Relaxed crystal structures

LiSc3O3 (Pm-3m), relaxed in r2SCAN:
{"group": "Pm-3m", "cell": {"a": 4.375}, "sites": [["Li", "1a", 0, 0, 0], ["Sc", "3c", 0, 0.5, 0.5], ["O", "3d", 0.5, 0, 0]]}

Ca4Sc2O5 (P-3m1), relaxed in r2SCAN:
{"group": "P-3m1", "cell": {"a": 3.305, "c": 16.769}, "sites": [["O", "1a", 0, 0, 0], ["Ca", "2d", "1/3", "2/3", 0.0829], ["O", "2d", "2/3", "1/3", 0.1694], ["Sc", "2c", 0, 0, 0.2431], ["O", "2d", "1/3", "2/3", 0.3103], ["Ca", "2d", "2/3", "1/3", 0.4012]]}

Li2Ca6Sc4O11 (P-3m1), relaxed in r2SCAN:
{"group": "P-3m1", "cell": {"a": 3.24, "c": 32.298}, "sites": [["O", "1a", 0, 0, 0], ["Ca", "2d", "1/3", "2/3", 0.0438], ["O", "2d", "2/3", "1/3", 0.0883], ["Ca", "2c", 0, 0, 0.1309], ["O", "2d", "1/3", "2/3", 0.1778], ["Sc", "2d", "2/3", "1/3", 0.2161], ["O", "2c", 0, 0, 0.2487], ["Li", "2d", "1/3", "2/3", 0.2901], ["O", "2d", "2/3", "1/3", 0.3299], ["Sc", "2c", 0, 0, 0.3632], ["O", "2d", "1/3", "2/3", 0.3996], ["Ca", "2d", "2/3", "1/3", 0.4489]]}

Li2Ca3Sc4O8 (P-3m1), relaxed in r2SCAN:
{"group": "P-3m1", "cell": {"a": 3.235, "c": 21.314}, "sites": [["Ca", "1a", 0, 0, 0], ["O", "2d", "1/3", "2/3", 0.0669], ["Ca", "2d", "2/3", "1/3", 0.1327], ["O", "2c", 0, 0, 0.2005], ["Sc", "2d", "1/3", "2/3", 0.2616], ["O", "2d", "2/3", "1/3", 0.3175], ["Sc", "2c", 0, 0, 0.3728], ["O", "2d", "1/3", "2/3", 0.438], ["Li", "2d", "2/3", "1/3", 0.4688]]}

Li2Ca5Sc4O10 (R-3m), relaxed in r2SCAN:
{"group": "R-3m", "cell": {"a": 3.245, "c": 89.99}, "sites": [["Ca", "3a", 0, 0, 0], ["O", "6c", 0, 0, 0.3492], ["Ca", "6c", 0, 0, 0.6978], ["O", "6c", 0, 0, 0.0479], ["Sc", "6c", 0, 0, 0.3954], ["O", "6c", 0, 0, 0.7391], ["Li", "6c", 0, 0, 0.7598], ["O", "6c", 0, 0, 0.1049], ["Sc", "6c", 0, 0, 0.4512], ["O", "6c", 0, 0, 0.7973], ["Ca", "6c", 0, 0, 0.1483]]}

Li2Ca6Sc4O11 (R3m), relaxed in r2SCAN:
{"group": "R3m", "cell": {"a": 3.264, "c": 97.385}, "sites": [["Ca", "3a", 0, 0, 0], ["O", "3a", 0, 0, 0.6825], ["Sc", "3a", 0, 0, 0.3611], ["O", "3a", 0, 0, 0.0397], ["Li", "3a", 0, 0, 0.7172], ["O", "3a", 0, 0, 0.7364], ["Sc", "3a", 0, 0, 0.4125], ["O", "3a", 0, 0, 0.0923], ["Ca", "3a", 0, 0, 0.7744], ["O", "3a", 0, 0, 0.455], ["Ca", "3a", 0, 0, 0.1365], ["O", "3a", 0, 0, 0.8175], ["Ca", "3a", 0, 0, 0.4988], ["O", "3a", 0, 0, 0.18], ["Ca", "3a", 0, 0, 0.861], ["O", "3a", 0, 0, 0.5425], ["Ca", "3a", 0, 0, 0.2232], ["O", "3a", 0, 0, 0.9052], ["Sc", "3a", 0, 0, 0.5851], ["O", "3a", 0, 0, 0.261], ["Li", "3a", 0, 0, 0.2804], ["O", "3a", 0, 0, 0.9576], ["Sc", "3a", 0, 0, 0.6361]]}

Li2Ca5MgSc4O11 (R3m), relaxed in r2SCAN:
{"group": "R3m", "cell": {"a": 3.238, "c": 97.137}, "sites": [["Ca", "3a", 0, 0, 0], ["O", "3a", 0, 0, 0.6833], ["Sc", "3a", 0, 0, 0.3614], ["O", "3a", 0, 0, 0.0401], ["Li", "3a", 0, 0, 0.7177], ["O", "3a", 0, 0, 0.7369], ["Sc", "3a", 0, 0, 0.4132], ["O", "3a", 0, 0, 0.093], ["Ca", "3a", 0, 0, 0.7752], ["O", "3a", 0, 0, 0.456], ["Ca", "3a", 0, 0, 0.1375], ["O", "3a", 0, 0, 0.8187], ["Ca", "3a", 0, 0, 0.4999], ["O", "3a", 0, 0, 0.1814], ["Ca", "3a", 0, 0, 0.8623], ["O", "3a", 0, 0, 0.5445], ["Sc", "3a", 0, 0, 0.2242], ["O", "3a", 0, 0, 0.9006], ["Li", "3a", 0, 0, 0.9197], ["O", "3a", 0, 0, 0.5976], ["Sc", "3a", 0, 0, 0.2761], ["O", "3a", 0, 0, 0.9542], ["Mg", "3a", 0, 0, 0.6377]]}

Li2Ca6Sc4O11 (R-3m), relaxed in r2SCAN:
{"group": "R-3m", "cell": {"a": 3.258, "c": 98.321}, "sites": [["O", "3a", 0, 0, 0], ["Ca", "6c", 0, 0, 0.681], ["O", "6c", 0, 0, 0.3623], ["Ca", "6c", 0, 0, 0.0429], ["O", "6c", 0, 0, 0.7248], ["Sc", "6c", 0, 0, 0.4044], ["O", "6c", 0, 0, 0.0805], ["Li", "6c", 0, 0, 0.0995], ["O", "6c", 0, 0, 0.7769], ["Sc", "6c", 0, 0, 0.4554], ["O", "6c", 0, 0, 0.1337], ["Ca", "6c", 0, 0, 0.8165]]}

Li2Ca6Sc4O11 (R-3m), relaxed in PBEsol:
{"group": "R-3m", "cell": {"a": 3.234, "c": 97.726}, "sites": [["O", "3a", 0, 0, 0], ["Ca", "6c", 0, 0, 0.681], ["O", "6c", 0, 0, 0.3623], ["Ca", "6c", 0, 0, 0.0429], ["O", "6c", 0, 0, 0.7249], ["Sc", "6c", 0, 0, 0.4045], ["O", "6c", 0, 0, 0.0807], ["Li", "6c", 0, 0, 0.0998], ["O", "6c", 0, 0, 0.7772], ["Sc", "6c", 0, 0, 0.4558], ["O", "6c", 0, 0, 0.1344], ["Ca", "6c", 0, 0, 0.8167]]}

Li2Ca6Sc4O11 (Pmmm), relaxed in r2SCAN:
{"group": "Pmmm", "cell": {"a": 9.759, "b": 3.234, "c": 9.283}, "sites": [["Sc", "2k", 0.1522, 0.5, 0], ["Sc", "2q", 0, 0, 0.2787], ["Ca", "1f", 0.5, 0.5, 0], ["Ca", "4w", 0.3245, 0, 0.2575], ["Ca", "1h", 0.5, 0.5, 0.5], ["Li", "2l", 0.1739, 0.5, 0.5], ["O", "2i", 0.3116, 0, 0], ["O", "4x", 0.1474, 0.5, 0.2447], ["O", "2t", 0.5, 0.5, 0.2461], ["O", "1c", 0, 0, 0.5], ["O", "2j", 0.3267, 0, 0.5]]}
